Relaxed structures from a DFT study of these cases:
- atomic N on the Al/Sc-terminated Al3Sc(111) surface; 1.1 N atoms/nm²
- subsurface interstitial N under the Al/Sc-terminated Al3Sc(111) surface; 1.1 N atoms/nm²
- inward diffusion of N at the Al/Sc-terminated Al3Sc(111) surface; 1.1 N atoms/nm²
- outward diffusion of N at the Al/Sc-terminated Al3Sc(111) surface; 1.1 N atoms/nm²
- the transition state for diffusion of N into the Al/Sc-terminated Al3Sc(111) surface; 1.1 N atoms/nm²

They can include metastable forms, forms that only their symmetry keeps from distorting, and reference structures, such as a clean host or a free molecule. Many lattices were held, and may come from another functional. Learned potentials proposed many of the starting structures, and made any amorphous part.

A slab (54 Al, 1 N and 18 Sc atoms), relaxed in rev-vdW-DF2 with the first 24 atoms held:
73
Lattice="10.0212 0 0 -5.0106 8.6786 0 0 0 25.3" pbc="T T F"
Sc 3.34 0 5.5
Al 8.351 0 5.5
Al 0.835 1.446 5.5
Al 5.846 1.446 5.5
Sc -1.67 2.893 5.5
Al 3.34 2.893 5.5
Al 0.835 4.339 5.5
Al 5.846 4.339 5.5
Al -1.67 5.786 5.5
Sc 3.34 5.786 5.5
Al -4.176 7.232 5.5
Al 0.835 7.232 5.5
Al 1.67 0 7.862
Sc 6.681 0 7.862
Al -0.835 1.446 7.862
Al 4.176 1.446 7.862
Sc 1.67 2.893 7.862
Al 6.681 2.893 7.862
Al -0.835 4.339 7.862
Al 4.175 4.339 7.862
Sc -3.34 5.786 7.862
Al 1.67 5.786 7.862
Al -0.835 7.232 7.862
Al 4.175 7.232 7.862
Sc 0.004 0.001 10.238
Al 5.016 0.004 10.237
Al 2.506 1.453 10.236
Al 7.516 1.451 10.233
Al 0.008 2.896 10.236
Sc 5.014 2.899 10.238
Al -2.508 4.349 10.245
Al 2.509 4.342 10.233
Sc -0.001 5.79 10.238
Al 5.021 5.788 10.245
Al -2.505 7.232 10.242
Al 2.504 7.24 10.236
Sc 3.344 0.006 12.615
Al 8.353 0.008 12.603
Al 0.831 1.446 12.607
Al 5.844 1.451 12.6
Sc -1.664 2.898 12.613
Al 3.344 2.894 12.599
Al 0.84 4.345 12.603
Al 5.849 4.345 12.624
Al -1.68 5.791 12.618
Sc 3.341 5.794 12.613
Al -4.167 7.227 12.618
Al 0.837 7.229 12.608
Al 1.678 0.016 15.005
Sc 6.681 0.005 14.951
Al 4.15 1.403 15.024
Al -0.865 1.506 15.023
Sc 1.674 2.896 14.951
Al 6.691 2.881 14.997
Al -0.815 4.333 15.006
Al 4.16 4.342 14.997
Al 1.736 5.79 15.024
Al -0.826 7.247 15.005
Al 4.159 7.246 15.006
Sc -3.339 5.789 15.072
Sc -0.026 0.06 17.289
Sc 4.986 2.852 17.294
Sc 0.063 5.794 17.29
Al -2.39 4.146 17.366
Al 4.785 5.79 17.365
Al -2.398 7.422 17.384
Al 0.023 2.891 17.527
N 6.676 5.778 17.489
Al 2.491 7.251 17.526
Al 5.03 0.016 17.561
Al 7.52 1.437 17.587
Al 2.507 1.471 17.562
Al 2.494 4.339 17.587

A slab (54 Al, 1 N and 18 Sc atoms), relaxed in rev-vdW-DF2 with the first 24 atoms held:
73
Lattice="10.0212 0 0 -5.0106 8.6786 0 0 0 25.3" pbc="T T F"
Sc 3.34 0 5.5
Al 8.351 0 5.5
Al 0.835 1.446 5.5
Al 5.846 1.446 5.5
Sc -1.67 2.893 5.5
Al 3.34 2.893 5.5
Al 0.835 4.339 5.5
Al 5.846 4.339 5.5
Al -1.67 5.786 5.5
Sc 3.34 5.786 5.5
Al -4.176 7.232 5.5
Al 0.835 7.232 5.5
Al 1.67 0 7.862
Sc 6.681 0 7.862
Al -0.835 1.446 7.862
Al 4.176 1.446 7.862
Sc 1.67 2.893 7.862
Al 6.681 2.893 7.862
Al -0.835 4.339 7.862
Al 4.175 4.339 7.862
Sc -3.34 5.786 7.862
Al 1.67 5.786 7.862
Al -0.835 7.232 7.862
Al 4.175 7.232 7.862
Al 5.023 0.003 10.243
Sc 10.019 0.001 10.232
Al 2.505 1.449 10.241
Al 7.517 1.451 10.236
Al 0.005 2.895 10.236
Sc 5.013 2.898 10.244
Al -2.508 4.349 10.24
Al 2.506 4.335 10.235
Sc 0.004 5.786 10.243
Al 5.015 5.787 10.235
Al -2.503 7.237 10.235
Al 2.503 7.234 10.238
Sc 3.358 0.004 12.617
Al 8.359 0.003 12.605
Al 0.833 1.443 12.601
Al 5.859 1.45 12.608
Sc -1.669 2.904 12.614
Al 3.341 2.888 12.612
Al 0.839 4.329 12.61
Al 5.847 4.346 12.615
Al -1.664 5.796 12.613
Sc 3.341 5.781 12.61
Al -4.17 7.236 12.595
Al 0.843 7.224 12.618
Al 1.66 0.002 14.929
Sc 6.704 0.006 14.951
Al 4.176 1.417 15.032
Al -0.842 1.476 15.014
Sc 1.665 2.877 14.967
Al 6.728 2.904 15.012
Al 4.155 4.344 15.002
Al -0.85 4.35 15.01
Sc -3.345 5.811 14.974
Al 1.716 5.782 15.015
Al 4.164 7.217 15.017
Al -0.836 7.271 15.034
Sc 5.059 2.892 17.284
Sc 0.047 5.802 17.288
Sc 0.069 0.004 17.383
Al -0.089 2.968 17.389
Al 4.922 5.717 17.39
Al 5.146 0.014 17.545
Al -2.489 4.373 17.527
Al 2.536 7.185 17.517
Al 7.544 1.512 17.557
Al 2.533 4.319 17.556
Al 2.708 1.51 17.665
Al -2.305 7.2 17.671
N 1.826 0.018 18.268

A slab (54 Al, 1 N and 18 Sc atoms), relaxed in rev-vdW-DF2 with the first 24 atoms held:
73
Lattice="10.0212 0 0 -5.0106 8.6786 0 0 0 25.3" pbc="T T F"
Sc 3.34 0 5.5
Al 8.351 0 5.5
Al 0.835 1.446 5.5
Al 5.846 1.446 5.5
Sc -1.67 2.893 5.5
Al 3.34 2.893 5.5
Al 0.835 4.339 5.5
Al 5.846 4.339 5.5
Al -1.67 5.786 5.5
Sc 3.34 5.786 5.5
Al -4.176 7.232 5.5
Al 0.835 7.232 5.5
Al 1.67 0 7.862
Sc 6.681 0 7.862
Al -0.835 1.446 7.862
Al 4.176 1.446 7.862
Sc 1.67 2.893 7.862
Al 6.681 2.893 7.862
Al -0.835 4.339 7.862
Al 4.175 4.339 7.862
Sc -3.34 5.786 7.862
Al 1.67 5.786 7.862
Al -0.835 7.232 7.862
Al 4.175 7.232 7.862
Sc 0.002 0 10.237
Al 5.021 0.003 10.241
Al 7.519 1.446 10.24
Al 2.505 1.453 10.237
Al 0.007 2.895 10.238
Sc 5.014 2.894 10.24
Al -2.505 4.342 10.239
Al 2.504 4.341 10.235
Sc 0.003 5.792 10.241
Al 5.018 5.787 10.239
Al -2.502 7.235 10.236
Al 2.505 7.241 10.244
Sc 3.348 0.003 12.607
Al 8.35 0.007 12.616
Al 0.831 1.437 12.624
Al 5.852 1.443 12.617
Sc -1.664 2.901 12.613
Al 3.343 2.893 12.605
Al 0.836 4.347 12.605
Al 5.844 4.332 12.615
Al -1.671 5.789 12.602
Sc 3.346 5.789 12.608
Al -4.176 7.241 12.621
Al 0.841 7.238 12.623
Sc 1.689 2.932 14.943
Al 1.696 0.002 15.031
Sc 6.679 0.006 15.016
Al 4.148 1.433 15.002
Al -0.836 1.47 15.02
Al 6.716 2.874 15.005
Al -0.835 4.319 14.992
Al 4.173 4.372 14.99
Sc -3.318 5.757 14.957
Al 1.716 5.813 15.005
Al 4.184 7.224 15.03
Al -0.862 7.263 14.998
Sc 4.979 2.894 17.258
Sc -0.03 5.807 17.264
Al 4.875 0.01 17.45
Sc 9.931 0.015 17.404
Al 0.052 2.974 17.431
Al 5.037 5.737 17.416
Al 2.487 1.466 17.524
Al 7.535 4.296 17.518
Al 2.509 4.402 17.544
Al -2.53 7.242 17.561
Al 2.371 7.157 17.735
Al 7.357 1.534 17.775
N 8.187 0.008 18.349

A slab (54 Al, 1 N and 18 Sc atoms), relaxed in rev-vdW-DF2 with the first 24 atoms held:
73
Lattice="10.0212 0 0 -5.0106 8.6786 0 0 0 25.3" pbc="T T F"
Sc 3.34 0 5.5
Al 8.351 0 5.5
Al 0.835 1.446 5.5
Al 5.846 1.446 5.5
Sc -1.67 2.893 5.5
Al 3.34 2.893 5.5
Al 0.835 4.339 5.5
Al 5.846 4.339 5.5
Al -1.67 5.786 5.5
Sc 3.34 5.786 5.5
Al -4.176 7.232 5.5
Al 0.835 7.232 5.5
Al 1.67 0 7.862
Sc 6.681 0 7.862
Al -0.835 1.446 7.862
Al 4.176 1.446 7.862
Sc 1.67 2.893 7.862
Al 6.681 2.893 7.862
Al -0.835 4.339 7.862
Al 4.175 4.339 7.862
Sc -3.34 5.786 7.862
Al 1.67 5.786 7.862
Al -0.835 7.232 7.862
Al 4.175 7.232 7.862
Sc 0 0 10.238
Al 5.019 0.002 10.226
Al 7.514 1.447 10.244
Al 2.506 1.456 10.219
Al -0.005 2.902 10.231
Sc 5.013 2.895 10.247
Al 2.502 4.337 10.238
Sc -0.006 5.791 10.249
Al 5.014 5.784 10.237
Al -2.508 7.227 10.239
Al 2.502 7.235 10.243
Al -2.509 4.349 10.255
Al 0.835 1.491 12.549
Sc 3.371 0.028 12.568
Al 5.862 1.441 12.613
Sc -1.659 2.893 12.633
Al 3.356 2.901 12.615
Al 5.861 4.349 12.628
Al 0.828 4.353 12.615
Sc 3.342 5.77 12.61
Al -4.162 7.224 12.614
Al 0.829 7.219 12.625
Al 3.34 8.666 12.615
Al -1.665 5.811 12.685
Al 1.654 0.097 14.803
Al 4.174 1.439 14.992
Al 9.195 1.418 15.023
Al 6.752 2.85 15.027
Sc 1.677 2.903 14.95
Al 1.702 5.762 15.028
Al 4.102 7.183 14.978
Sc 1.631 8.642 14.961
Al -0.841 4.335 15.063
Al 4.156 4.341 15.054
Sc 6.649 5.817 15.088
Al -0.949 7.314 15.222
N -2.714 7.599 16.12
Sc -4.776 8.497 17.166
Sc 5.102 2.801 17.304
Sc 0.117 5.652 17.385
Al 7.642 1.349 17.504
Al 0.056 2.744 17.5
Al -2.385 4.188 17.52
Al 2.605 7.139 17.464
Al 2.608 1.461 17.569
Al 2.632 4.284 17.559
Al 0.118 8.583 17.605
Al 5.006 5.663 17.663
Al -2.395 7.045 17.92

A slab (54 Al, 1 N and 18 Sc atoms), relaxed in rev-vdW-DF2 with the first 24 atoms held:
73
Lattice="10.0212 0 0 -5.0106 8.6786 0 0 0 25.3" pbc="T T F"
Sc 3.34 0 5.5
Al 8.351 0 5.5
Al 0.835 1.446 5.5
Al 5.846 1.446 5.5
Sc -1.67 2.893 5.5
Al 3.34 2.893 5.5
Al 0.835 4.339 5.5
Al 5.846 4.339 5.5
Al -1.67 5.786 5.5
Sc 3.34 5.786 5.5
Al -4.176 7.232 5.5
Al 0.835 7.232 5.5
Al 1.67 0 7.862
Sc 6.681 0 7.862
Al -0.835 1.446 7.862
Al 4.176 1.446 7.862
Sc 1.67 2.893 7.862
Al 6.681 2.893 7.862
Al -0.835 4.339 7.862
Al 4.175 4.339 7.862
Sc -3.34 5.786 7.862
Al 1.67 5.786 7.862
Al -0.835 7.232 7.862
Al 4.175 7.232 7.862
Sc 10.016 0.004 10.247
Al 7.515 1.443 10.24
Al 2.497 1.456 10.248
Al 0.005 2.894 10.23
Sc 5.011 2.892 10.239
Al -2.503 4.345 10.224
Al 2.505 4.343 10.241
Sc 0.004 5.792 10.242
Al 5.006 5.795 10.229
Al -2.508 7.232 10.229
Al 0.004 8.677 10.235
Al 2.502 7.25 10.263
Al 5.84 4.387 12.545
Al 0.826 1.425 12.635
Al 5.857 1.418 12.609
Sc -1.65 2.901 12.588
Al 3.341 2.88 12.615
Al 0.857 4.321 12.59
Al -1.655 5.791 12.596
Sc 3.351 5.79 12.632
Al -4.177 7.243 12.606
Al 0.849 7.244 12.644
Sc -1.67 8.662 12.602
Al 8.358 0.019 12.69
Al 6.594 2.968 14.78
Al -0.804 4.374 14.894
Sc -3.321 5.791 14.941
Al 4.102 1.4 14.962
Sc 1.634 2.865 14.963
Al 4.175 4.325 15.035
Al 1.731 5.757 15.02
Al -3.316 8.654 15.016
Sc 6.667 0.072 15.119
Al 4.166 7.227 15.052
Al -0.835 7.251 15.058
Al 9.048 1.606 15.339
N 7.28 2.075 16.329
Sc 5.194 2.642 17.193
Al 7.707 3.981 17.23
Sc 0.07 5.61 17.294
Sc 5.12 8.486 17.384
Al 2.596 1.286 17.454
Al 2.624 4.208 17.516
Al 5.131 5.552 17.526
Al 2.618 7.003 17.492
Al -2.395 7.144 17.506
Al 0.192 2.707 17.697
Al -0.005 8.479 17.709
Al 7.592 1.09 17.968

A slab (54 Al, 1 N and 18 Sc atoms), relaxed in rev-vdW-DF2 with the first 24 atoms held:
73
Lattice="10.0212 0 0 -5.0106 8.6786 0 0 0 25.3" pbc="T T F"
Sc 3.34 0 5.5
Al 8.351 0 5.5
Al 0.835 1.446 5.5
Al 5.846 1.446 5.5
Sc -1.67 2.893 5.5
Al 3.34 2.893 5.5
Al 0.835 4.339 5.5
Al 5.846 4.339 5.5
Al -1.67 5.786 5.5
Sc 3.34 5.786 5.5
Al -4.176 7.232 5.5
Al 0.835 7.232 5.5
Al 1.67 0 7.862
Sc 6.681 0 7.862
Al -0.835 1.446 7.862
Al 4.176 1.446 7.862
Sc 1.67 2.893 7.862
Al 6.681 2.893 7.862
Al -0.835 4.339 7.862
Al 4.175 4.339 7.862
Sc -3.34 5.786 7.862
Al 1.67 5.786 7.862
Al -0.835 7.232 7.862
Al 4.175 7.232 7.862
Al 2.517 1.445 10.246
Al 7.512 1.439 10.23
Al 0.021 2.902 10.221
Al 2.507 4.339 10.241
Al -2.508 4.362 10.222
Sc 0.001 5.787 10.241
Al 5.004 5.795 10.245
Al -2.506 7.234 10.241
Al 2.486 7.239 10.237
Al 0.016 8.665 10.237
Sc 10.014 0.009 10.256
Sc 5.023 2.891 10.256
Al 0.84 1.422 12.611
Al 5.839 1.426 12.64
Sc -1.64 2.944 12.58
Al 3.335 2.886 12.626
Al 0.85 4.345 12.61
Al 5.823 4.332 12.611
Al -1.672 5.801 12.61
Sc 3.33 5.784 12.631
Al 0.817 7.2 12.624
Al 5.843 7.224 12.626
Sc -1.666 8.669 12.631
Al 3.327 8.662 12.641
N 7.494 1.407 13.847
Sc 1.627 2.847 14.933
Sc 6.663 5.725 14.933
Al 4.104 1.379 15.035
Al 9.165 1.426 15.021
Al 6.674 2.864 15.021
Al -0.857 4.301 15.031
Al 4.127 4.308 15.004
Al 1.671 5.702 15.034
Al 4.154 7.136 15.036
Al -0.907 7.191 15.034
Al -3.342 8.62 15.003
Sc 1.611 8.575 15.076
Sc 4.983 2.819 17.271
Sc -0.026 5.739 17.321
Sc 4.961 8.618 17.27
Al 2.457 1.371 17.481
Al -0.053 2.83 17.496
Al 2.482 4.29 17.535
Al 7.488 4.261 17.496
Al 4.97 5.706 17.48
Al -2.536 7.188 17.535
Al 7.499 1.417 17.586
Al 2.488 7.133 17.582
Al -0.076 8.613 17.582

A slab (54 Al, 1 N and 18 Sc atoms), relaxed in rev-vdW-DF2 with the first 24 atoms held:
73
Lattice="10.0212 0 0 -5.0106 8.6786 0 0 0 25.3" pbc="T T F"
Sc 3.34 0 5.5
Al 8.351 0 5.5
Al 0.835 1.446 5.5
Al 5.846 1.446 5.5
Sc -1.67 2.893 5.5
Al 3.34 2.893 5.5
Al 0.835 4.339 5.5
Al 5.846 4.339 5.5
Al -1.67 5.786 5.5
Sc 3.34 5.786 5.5
Al -4.176 7.232 5.5
Al 0.835 7.232 5.5
Al 1.67 0 7.862
Sc 6.681 0 7.862
Al -0.835 1.446 7.862
Al 4.176 1.446 7.862
Sc 1.67 2.893 7.862
Al 6.681 2.893 7.862
Al -0.835 4.339 7.862
Al 4.175 4.339 7.862
Sc -3.34 5.786 7.862
Al 1.67 5.786 7.862
Al -0.835 7.232 7.862
Al 4.175 7.232 7.862
Al 5.015 0.003 10.243
Sc 10.009 0.002 10.241
Al 2.502 1.452 10.231
Al 7.516 1.45 10.24
Al 0.02 2.898 10.222
Al -2.507 4.344 10.23
Al 2.513 4.338 10.232
Sc 0.008 5.8 10.245
Al 5.012 5.78 10.23
Al -2.516 7.223 10.219
Al 2.497 7.251 10.247
Sc 5.019 2.879 10.281
Al 0.832 1.438 12.597
Sc -1.604 2.922 12.568
Al 3.318 2.874 12.608
Al 0.861 4.35 12.593
Al 5.867 4.351 12.612
Al -1.662 5.787 12.597
Sc 3.331 5.799 12.597
Al 5.824 7.215 12.589
Sc -1.724 8.633 12.573
Al 8.311 0.033 12.651
Al 0.829 7.277 12.663
Al 5.802 1.517 12.853
N 5.645 1.791 14.89
Sc 1.667 2.882 14.946
Sc -3.324 5.79 14.94
Al 3.892 1.243 15.007
Al -0.804 1.45 15.022
Al 7.001 3.031 15.005
Al -0.739 4.366 14.965
Al 4.127 4.421 14.958
Al 1.714 5.772 15.009
Al -0.853 7.206 15.016
Al 4.166 7.19 15.016
Al -3.41 8.615 14.962
Sc 1.678 8.67 15.145
Sc 5.1 2.733 17.002
Sc 0.054 5.709 17.307
Sc 5.051 8.604 17.297
Al 2.573 1.37 17.465
Al 0.033 2.82 17.486
Al 7.556 4.245 17.453
Al 2.593 4.256 17.514
Al 5.029 5.672 17.475
Al -2.457 7.164 17.507
Al 2.576 7.119 17.58
Al 7.66 1.399 17.668
Al -0.025 8.528 17.653

A slab (54 Al, 1 N and 18 Sc atoms), relaxed in rev-vdW-DF2 with the first 24 atoms held:
73
Lattice="10.0212 0 0 -5.0106 8.6786 0 0 0 25.3" pbc="T T F"
Sc 3.34 0 5.5
Al 8.351 0 5.5
Al 0.835 1.446 5.5
Al 5.846 1.446 5.5
Sc -1.67 2.893 5.5
Al 3.34 2.893 5.5
Al 0.835 4.339 5.5
Al 5.846 4.339 5.5
Al -1.67 5.786 5.5
Sc 3.34 5.786 5.5
Al -4.176 7.232 5.5
Al 0.835 7.232 5.5
Al 1.67 0 7.862
Sc 6.681 0 7.862
Al -0.835 1.446 7.862
Al 4.176 1.446 7.862
Sc 1.67 2.893 7.862
Al 6.681 2.893 7.862
Al -0.835 4.339 7.862
Al 4.175 4.339 7.862
Sc -3.34 5.786 7.862
Al 1.67 5.786 7.862
Al -0.835 7.232 7.862
Al 4.175 7.232 7.862
Al 5.015 0.001 10.229
Al 7.514 1.434 10.22
Al 2.5 1.467 10.222
Al 0.007 2.894 10.231
Sc 5.019 2.906 10.244
Al -2.504 4.345 10.243
Al 2.5 4.346 10.232
Al 5.032 5.789 10.247
Al -2.503 7.234 10.241
Al 2.5 7.232 10.23
Sc -5.003 8.67 10.242
Sc -0.016 5.786 10.282
Sc 3.334 0.073 12.569
Al 0.831 1.441 12.598
Al 5.845 1.456 12.596
Sc 8.341 2.826 12.573
Al 3.339 2.922 12.594
Al 0.833 4.312 12.611
Sc 3.358 5.786 12.597
Al 0.837 7.259 12.613
Al 3.338 8.653 12.59
Al 5.889 4.359 12.661
Al -4.126 7.216 12.652
Al -1.588 5.786 12.852
Sc 6.682 0.02 14.939
Sc 1.667 2.886 14.948
N -1.269 5.787 14.895
Al 1.662 0.031 15.021
Al 9.17 1.358 14.964
Al 4.156 1.546 14.966
Al 6.672 2.867 15.016
Al -0.862 3.997 15.004
Al 4.147 4.373 15.008
Al 1.77 5.788 14.96
Al 4.149 7.206 15.015
Al -0.868 7.581 15.004
Sc 6.673 5.792 15.146
Sc -0.179 5.786 17.002
Sc 9.942 0 17.295
Sc 4.922 2.905 17.306
Al -0.095 8.67 17.447
Al 2.431 1.44 17.487
Al 7.437 1.458 17.509
Al -0.095 2.916 17.455
Al 2.395 4.378 17.512
Al 2.403 7.196 17.474
Al 4.88 5.793 17.58
Al 7.4 4.245 17.652
Al -2.615 7.337 17.667

A slab (54 Al, 1 N and 18 Sc atoms), relaxed in rev-vdW-DF2 with the first 24 atoms held:
73
Lattice="10.0212 0 0 -5.0106 8.6786 0 0 0 25.3" pbc="T T F"
Sc 3.34 0 5.5
Al 8.351 0 5.5
Al 0.835 1.446 5.5
Al 5.846 1.446 5.5
Sc -1.67 2.893 5.5
Al 3.34 2.893 5.5
Al 0.835 4.339 5.5
Al 5.846 4.339 5.5
Al -1.67 5.786 5.5
Sc 3.34 5.786 5.5
Al -4.176 7.232 5.5
Al 0.835 7.232 5.5
Al 1.67 0 7.862
Sc 6.681 0 7.862
Al -0.835 1.446 7.862
Al 4.176 1.446 7.862
Sc 1.67 2.893 7.862
Al 6.681 2.893 7.862
Al -0.835 4.339 7.862
Al 4.175 4.339 7.862
Sc -3.34 5.786 7.862
Al 1.67 5.786 7.862
Al -0.835 7.232 7.862
Al 4.175 7.232 7.862
Sc 0.005 0.001 10.241
Al 7.521 1.446 10.216
Al 2.504 1.455 10.246
Al 0.012 2.894 10.229
Sc 5.01 2.901 10.237
Al 2.504 4.344 10.24
Al 7.508 4.351 10.239
Al 5.014 5.793 10.236
Al -2.506 7.232 10.247
Al 2.5 7.244 10.241
Al -0.003 8.674 10.229
Sc -0.007 5.785 10.253
Al 5.855 1.404 12.54
Sc 3.353 0.01 12.629
Al 0.852 1.45 12.618
Sc -1.637 2.873 12.569
Al 3.343 2.907 12.615
Al 0.833 4.35 12.617
Al 5.857 4.351 12.622
Sc 3.341 5.806 12.611
Al -4.159 7.229 12.623
Al 0.829 7.224 12.622
Al 3.358 8.674 12.611
Al -1.667 5.77 12.684
Al 6.673 2.811 14.801
Sc 6.685 0.003 14.948
Al 1.727 0.051 15.017
Al -0.835 1.464 14.998
Al 4.181 1.492 15.022
Sc 1.634 2.941 14.968
Al 4.111 4.404 14.976
Al 1.716 5.817 15.04
Sc 6.652 5.771 15.09
Al 4.161 7.249 15.053
Al -0.849 7.255 15.06
Al -0.939 4.275 15.198
N 7.331 3.998 16.101
Sc 5.245 3.08 17.17
Sc 0.085 0.106 17.299
Sc 0.122 5.931 17.392
Al 5.07 0.157 17.486
Al 2.627 1.558 17.486
Al 2.613 4.442 17.511
Al 2.637 7.294 17.543
Al -2.393 7.401 17.544
Al 7.614 1.431 17.604
Al 0.114 3.006 17.59
Al 5.007 5.91 17.647
Al -2.395 4.534 17.91

A slab (54 Al, 1 N and 18 Sc atoms), relaxed in rev-vdW-DF2 with the first 24 atoms held:
73
Lattice="10.0212 0 0 -5.0106 8.6786 0 0 0 25.3" pbc="T T F"
Sc 3.34 0 5.5
Al 8.351 0 5.5
Al 0.835 1.446 5.5
Al 5.846 1.446 5.5
Sc -1.67 2.893 5.5
Al 3.34 2.893 5.5
Al 0.835 4.339 5.5
Al 5.846 4.339 5.5
Al -1.67 5.786 5.5
Sc 3.34 5.786 5.5
Al -4.176 7.232 5.5
Al 0.835 7.232 5.5
Al 1.67 0 7.862
Sc 6.681 0 7.862
Al -0.835 1.446 7.862
Al 4.176 1.446 7.862
Sc 1.67 2.893 7.862
Al 6.681 2.893 7.862
Al -0.835 4.339 7.862
Al 4.175 4.339 7.862
Sc -3.34 5.786 7.862
Al 1.67 5.786 7.862
Al -0.835 7.232 7.862
Al 4.175 7.232 7.862
Sc 0.009 0.002 10.235
Al 5.011 0.005 10.239
Al 7.518 1.45 10.23
Al 2.504 1.453 10.243
Al 0.008 2.892 10.239
Sc 5.008 2.902 10.235
Al 2.504 4.344 10.241
Al 7.511 4.346 10.239
Sc 0 5.785 10.234
Al 5.017 5.788 10.243
Al -2.501 7.233 10.241
Al 2.509 7.235 10.239
Sc 3.356 0 12.643
Al 8.367 0.002 12.577
Al 0.836 1.444 12.618
Al 5.839 1.462 12.577
Sc -1.671 2.892 12.614
Al 3.328 2.905 12.617
Al 0.819 4.345 12.606
Al 5.843 4.34 12.617
Al -1.657 5.775 12.606
Sc 3.333 5.799 12.643
Al -4.159 7.228 12.617
Al 0.832 7.227 12.583
Sc 6.698 0.031 14.901
Al 1.703 0.011 15.041
Al -0.833 1.471 15.007
Al 4.139 1.451 15.007
Sc 1.659 2.909 14.967
Al 6.701 2.907 15.007
Al -0.861 4.296 15.018
Al 4.168 4.374 15.042
Sc -3.321 5.784 14.967
Al 1.694 5.774 15.035
Al -0.858 7.247 15.035
Al 4.197 7.203 15.007
N 0.821 7.209 16.159
Sc 4.989 2.84 17.282
Sc 4.975 8.634 17.282
Sc -0.043 5.712 17.38
Al 2.455 1.424 17.506
Al 7.496 1.412 17.498
Al -0.061 2.799 17.502
Al 7.464 4.24 17.502
Al 5.016 5.732 17.506
Al 2.479 7.194 17.538
Al -0.02 8.637 17.538
Al 2.539 4.332 17.567
Al -2.529 7.259 17.566

A slab (54 Al, 1 N and 18 Sc atoms), relaxed in rev-vdW-DF2 with the first 24 atoms held:
73
Lattice="10.0212 0 0 -5.0106 8.6786 0 0 0 25.3" pbc="T T F"
Sc 3.34 0 5.5
Al 8.351 0 5.5
Al 0.835 1.446 5.5
Al 5.846 1.446 5.5
Sc -1.67 2.893 5.5
Al 3.34 2.893 5.5
Al 0.835 4.339 5.5
Al 5.846 4.339 5.5
Al -1.67 5.786 5.5
Sc 3.34 5.786 5.5
Al -4.176 7.232 5.5
Al 0.835 7.232 5.5
Al 1.67 0 7.862
Sc 6.681 0 7.862
Al -0.835 1.446 7.862
Al 4.176 1.446 7.862
Sc 1.67 2.893 7.862
Al 6.681 2.893 7.862
Al -0.835 4.339 7.862
Al 4.175 4.339 7.862
Sc -3.34 5.786 7.862
Al 1.67 5.786 7.862
Al -0.835 7.232 7.862
Al 4.175 7.232 7.862
Al 5.018 0 10.242
Sc 10.016 0.005 10.245
Al 2.502 1.455 10.238
Al -0.001 2.891 10.233
Sc 5.018 2.892 10.245
Al 2.507 4.34 10.233
Al 7.515 4.337 10.233
Sc 0.001 5.788 10.228
Al 5.02 5.787 10.238
Al -2.505 7.234 10.232
Al 2.501 7.238 10.242
Al 7.51 1.437 10.252
Sc 3.33 0.015 12.595
Al 0.824 1.447 12.613
Al 3.35 2.89 12.606
Sc 8.35 2.892 12.608
Al 0.839 4.34 12.592
Al 5.852 4.33 12.614
Al -1.672 5.79 12.593
Sc 3.358 5.785 12.594
Al 0.84 7.241 12.617
Al 5.838 7.239 12.606
Al 5.854 1.425 12.652
Al 3.317 8.675 12.652
Sc 1.679 2.87 14.949
Al 1.691 5.715 14.892
Sc 6.655 5.783 14.949
Al -0.909 7.216 14.893
Al 1.696 0.009 14.996
Al 4.168 1.419 15.039
Al 9.148 1.48 15.028
Al 6.727 2.877 15.028
Al -0.842 4.328 15.002
Al 4.168 4.368 14.996
Al 4.154 7.212 15.039
Sc 1.627 8.605 15.169
Sc 0.087 5.937 17.236
N 1.096 7.686 17.237
Sc 0.061 0.079 17.278
Sc 5.046 2.985 17.278
Al 2.495 1.54 17.53
Al 0.023 2.979 17.47
Al -2.444 4.403 17.469
Al 2.565 4.376 17.494
Al 5.095 5.824 17.53
Al -2.505 7.301 17.497
Al 4.86 0.28 17.622
Al 2.823 7.248 17.625
Al 7.609 1.611 17.684

A slab (54 Al, 1 N and 18 Sc atoms), relaxed in rev-vdW-DF2 with the first 24 atoms held:
73
Lattice="10.0212 0 0 -5.0106 8.6786 0 0 0 25.3" pbc="T T F"
Sc 3.34 0 5.5
Al 8.351 0 5.5
Al 0.835 1.446 5.5
Al 5.846 1.446 5.5
Sc -1.67 2.893 5.5
Al 3.34 2.893 5.5
Al 0.835 4.339 5.5
Al 5.846 4.339 5.5
Al -1.67 5.786 5.5
Sc 3.34 5.786 5.5
Al -4.176 7.232 5.5
Al 0.835 7.232 5.5
Al 1.67 0 7.862
Sc 6.681 0 7.862
Al -0.835 1.446 7.862
Al 4.176 1.446 7.862
Sc 1.67 2.893 7.862
Al 6.681 2.893 7.862
Al -0.835 4.339 7.862
Al 4.175 4.339 7.862
Sc -3.34 5.786 7.862
Al 1.67 5.786 7.862
Al -0.835 7.232 7.862
Al 4.175 7.232 7.862
Sc -0.002 0.006 10.241
Al 5.018 0 10.243
Al 7.514 1.444 10.238
Al 2.506 1.454 10.239
Al 0.006 2.896 10.238
Sc 5.017 2.894 10.241
Al -2.506 4.346 10.238
Al 2.507 4.342 10.234
Sc 0 5.786 10.237
Al 5.017 5.791 10.239
Al -2.504 7.235 10.234
Al 2.502 7.238 10.243
Sc 3.342 0.005 12.609
Al 8.342 0.002 12.617
Al 0.834 1.447 12.61
Al 5.851 1.44 12.617
Al 3.346 2.896 12.606
Sc 8.35 2.892 12.604
Al 5.846 4.339 12.61
Al 0.833 4.35 12.618
Al -1.66 5.79 12.619
Sc 3.344 5.79 12.609
Al -4.176 7.239 12.606
Al 0.832 7.227 12.619
Sc 6.688 0.013 15.013
Al 4.186 1.413 15.002
Al -0.843 1.492 14.996
Sc 1.693 2.865 14.955
Al 6.723 2.91 14.996
Al -0.844 4.324 15.029
Al 4.155 4.357 14.985
Al 1.687 5.78 15.012
Sc 6.644 5.792 14.955
Al -0.849 7.244 15.011
Al 4.14 7.226 15.002
Al -3.316 8.67 14.985
Sc 0.012 0.036 17.255
Sc 5.034 2.923 17.255
Sc 0.045 5.866 17.401
Al 2.561 1.403 17.507
Al 7.593 1.583 17.492
Al 0.024 2.907 17.515
Al 2.539 4.267 17.454
Al -2.507 4.369 17.514
Al 4.943 5.813 17.507
Al -2.587 7.226 17.455
Al 5.037 0.191 17.751
Al 2.655 7.352 17.752
N 0.918 7.378 18.336
